Tetragonal MgCuAsBr from first principles

The formula and the starting structure were drawn at random, so another structure may well be more stable.

We optimised the atoms and lattice with plane-wave PBE in VASP, keeping the symmetry. For comparison we relaxed it with the machine-learned potential PET-OMat-S.

Computing times, on virtual CPUs of a shared server
Method | k-points | One run
PBE (VASP) | 10×10×7 | not given
rSCAN (GPAW) | 10×10×7 | 3.8 min on 2 CPUs
PET-OMat-S | n/a | under 1 s on 1 CPU
One run is the wall time to compute the 4-atom cell from scratch, at fixed geometry with those k-points, plus any analysis of its bands, orbitals and charges, which differs between methods.

A machine-learned potential finds that this structure, once disturbed, distorts and gains at least 103 meV per atom. The density of states is a broadened average over interpolated bands, and can be 20% or more from the value at the Fermi level itself. The formation energy's elemental references include the Br2 molecule. The Fermi velocity is from interpolated bands, which at times puts it 10 to 20% too low.

data_MgCuAsBr
_symmetry_space_group_name_H-M 'P4/mmm'
_symmetry_Int_Tables_number 123
_cell_length_a 3.906
_cell_length_b 3.906
_cell_length_c 5.278
_cell_angle_alpha 90
_cell_angle_beta 90
_cell_angle_gamma 90
loop_
_atom_site_label
_atom_site_fract_x
_atom_site_fract_y
_atom_site_fract_z
Mg1 0 0 0
Cu1 0.5 0.5 0.5
As1 0.5 0.5 0
Br1 0 0 0.5

At 0 K, local-orbital LDA in the program SIESTA finds no imaginary vibration at the zone centre, though PET-OMat-S finds it unstable against strain.

Formation energy (eV/atom): PBE gives −0.272, PET-OMat-S gives −0.286
Volume per atom (Å³): PBE gives 20.13, PET-OMat-S gives 20.13
Density of states at E_F (states/eV per atom): PBE gives 0.61
Highest phonon at Γ (cm⁻¹): PET-OMat-S gives 254
Mean Fermi velocity (10⁵ m/s): PBE gives 4.4

It has no band gap in PBE, and the states at the Fermi level are mainly As p and Cu d.